Relaxed crystal structures

Zr4SnC3 (P63/mmc), relaxed in r2SCAN:
{"group": "P6_3/mmc", "cell": {"a": 3.367, "c": 25.408}, "sites": [["Zr", "4e", 0, 0, 0.1543], ["Zr", "4f", "1/3", "2/3", 0.0513], ["Sn", "2c", "1/3", "2/3", 0.25], ["C", "2a", 0, 0, 0], ["C", "4f", "1/3", "2/3", 0.6089]]}

Zr4SnC3 (P63/mmc), relaxed in PBEsol:
{"group": "P6_3/mmc", "cell": {"a": 3.335, "c": 25.208}, "sites": [["Zr", "4e", 0, 0, 0.1542], ["Zr", "4f", "1/3", "2/3", 0.0514], ["Sn", "2c", "1/3", "2/3", 0.25], ["C", "2a", 0, 0, 0], ["C", "4f", "1/3", "2/3", 0.6085]]}

Zr4PbC3 (P63/mmc), relaxed in r2SCAN:
{"group": "P6_3/mmc", "cell": {"a": 3.38, "c": 25.606}, "sites": [["Zr", "4e", 0, 0, 0.1523], ["Zr", "4f", "1/3", "2/3", 0.0506], ["Pb", "2c", "1/3", "2/3", 0.25], ["C", "2a", 0, 0, 0], ["C", "4f", "1/3", "2/3", 0.6081]]}

Zr2TaAlC2 (P63/mmc), relaxed in r2SCAN:
{"group": "P6_3/mmc", "cell": {"a": 3.267, "c": 19.486}, "sites": [["Ta", "2a", 0, 0, 0], ["Zr", "4f", "1/3", "2/3", 0.1288], ["Al", "2b", 0, 0, 0.25], ["C", "4f", "1/3", "2/3", 0.5652]]}

Zr2TaInC2 (P63/mmc), relaxed in r2SCAN:
{"group": "P6_3/mmc", "cell": {"a": 3.308, "c": 19.895}, "sites": [["Ta", "2a", 0, 0, 0], ["Zr", "4f", "1/3", "2/3", 0.1233], ["In", "2b", 0, 0, 0.25], ["C", "4f", "1/3", "2/3", 0.5635]]}

ScZr2TaSnC3 (P63mc), relaxed in r2SCAN:
{"group": "P6_3mc", "cell": {"a": 3.303, "c": 25.148}, "sites": [["C", "2a", 0, 0, 0], ["Ta", "2b", "1/3", "2/3", 0.0472], ["C", "2b", "1/3", "2/3", 0.5988], ["Sc", "2a", 0, 0, 0.146], ["Sn", "2b", "1/3", "2/3", 0.2441], ["Zr", "2a", 0, 0, 0.3417], ["C", "2b", "1/3", "2/3", 0.8883], ["Zr", "2b", "1/3", "2/3", 0.4465]]}

YZr2TaSnC3 (P63mc), relaxed in r2SCAN:
{"group": "P6_3mc", "cell": {"a": 3.35, "c": 25.717}, "sites": [["C", "2a", 0, 0, 0], ["Ta", "2b", "1/3", "2/3", 0.046], ["C", "2b", "1/3", "2/3", 0.5952], ["Y", "2a", 0, 0, 0.1489], ["Sn", "2b", "1/3", "2/3", 0.2519], ["Zr", "2a", 0, 0, 0.3468], ["C", "2b", "1/3", "2/3", 0.8916], ["Zr", "2b", "1/3", "2/3", 0.4485]]}

ScZr3C3Sb (P63mc), relaxed in r2SCAN:
{"group": "P6_3mc", "cell": {"a": 3.379, "c": 25.079}, "sites": [["C", "2a", 0, 0, 0], ["Zr", "2b", "1/3", "2/3", 0.0526], ["C", "2b", "1/3", "2/3", 0.6096], ["Sc", "2a", 0, 0, 0.154], ["Sb", "2b", "1/3", "2/3", 0.2506], ["Zr", "2a", 0, 0, 0.3433], ["C", "2b", "1/3", "2/3", 0.8896], ["Zr", "2b", "1/3", "2/3", 0.4476]]}

ScHfZr3C4Sb (P63mc), relaxed in r2SCAN:
{"group": "P6_3mc", "cell": {"a": 3.359, "c": 30.44}, "sites": [["Zr", "2a", 0, 0, 0], ["C", "2b", "1/3", "2/3", 0.5455], ["Hf", "2b", "1/3", "2/3", 0.0868], ["C", "2a", 0, 0, 0.1332], ["Sc", "2b", "1/3", "2/3", 0.6699], ["Sb", "2b", "1/3", "2/3", 0.2498], ["Zr", "2b", "1/3", "2/3", 0.8263], ["C", "2a", 0, 0, 0.3646], ["Zr", "2b", "1/3", "2/3", 0.4128], ["C", "2b", "1/3", "2/3", 0.9554]]}

ScZr2TaPbC3 (P63mc), relaxed in r2SCAN:
{"group": "P6_3mc", "cell": {"a": 3.319, "c": 25.323}, "sites": [["C", "2a", 0, 0, 0], ["Ta", "2b", "1/3", "2/3", 0.0465], ["C", "2b", "1/3", "2/3", 0.598], ["Sc", "2a", 0, 0, 0.1438], ["Pb", "2b", "1/3", "2/3", 0.2438], ["Zr", "2a", 0, 0, 0.3438], ["C", "2b", "1/3", "2/3", 0.8892], ["Zr", "2b", "1/3", "2/3", 0.4473]]}

LuZr2TaPbC3 (P63mc), relaxed in r2SCAN:
{"group": "P6_3mc", "cell": {"a": 3.345, "c": 25.609}, "sites": [["C", "2a", 0, 0, 0], ["Ta", "2b", "1/3", "2/3", 0.0456], ["C", "2b", "1/3", "2/3", 0.5964], ["Lu", "2a", 0, 0, 0.1458], ["Pb", "2b", "1/3", "2/3", 0.2481], ["Zr", "2a", 0, 0, 0.3464], ["C", "2b", "1/3", "2/3", 0.8908], ["Zr", "2b", "1/3", "2/3", 0.4482]]}

YZr2NbSnC3 (P63mc), relaxed in r2SCAN:
{"group": "P6_3mc", "cell": {"a": 3.359, "c": 25.727}, "sites": [["C", "2a", 0, 0, 0], ["Nb", "2b", "1/3", "2/3", 0.0468], ["C", "2b", "1/3", "2/3", 0.5967], ["Y", "2a", 0, 0, 0.1496], ["Sn", "2b", "1/3", "2/3", 0.2529], ["Zr", "2a", 0, 0, 0.3478], ["C", "2b", "1/3", "2/3", 0.8922], ["Zr", "2b", "1/3", "2/3", 0.4494]]}

LuZr2TaPbC3 (P-6m2), relaxed in r2SCAN:
{"group": "P-6m2", "cell": {"a": 3.343, "c": 25.641}, "sites": [["Pb", "1e", "2/3", "1/3", 0], ["Zr", "2g", 0, 0, 0.0983], ["C", "2h", "1/3", "2/3", 0.1429], ["Zr", "2i", "2/3", "1/3", 0.1999], ["C", "2g", 0, 0, 0.252], ["Ta", "2h", "1/3", "2/3", 0.2973], ["C", "2i", "2/3", "1/3", 0.3481], ["Lu", "2g", 0, 0, 0.3977], ["Pb", "1d", "1/3", "2/3", 0.5]]}

LuZr2TaPbC3 (R-3m), relaxed in r2SCAN:
{"group": "R-3m", "cell": {"a": 3.339, "c": 77.105}, "sites": [["Zr", "3a", 0, 0, 0], ["C", "6c", 0, 0, 0.3154], ["Ta", "6c", 0, 0, 0.3665], ["C", "6c", 0, 0, 0.0499], ["Lu", "6c", 0, 0, 0.2668], ["Pb", "6c", 0, 0, 0.4339], ["Zr", "6c", 0, 0, 0.2001], ["C", "6c", 0, 0, 0.1484], ["Zr", "3b", 0, 0, 0.5]]}
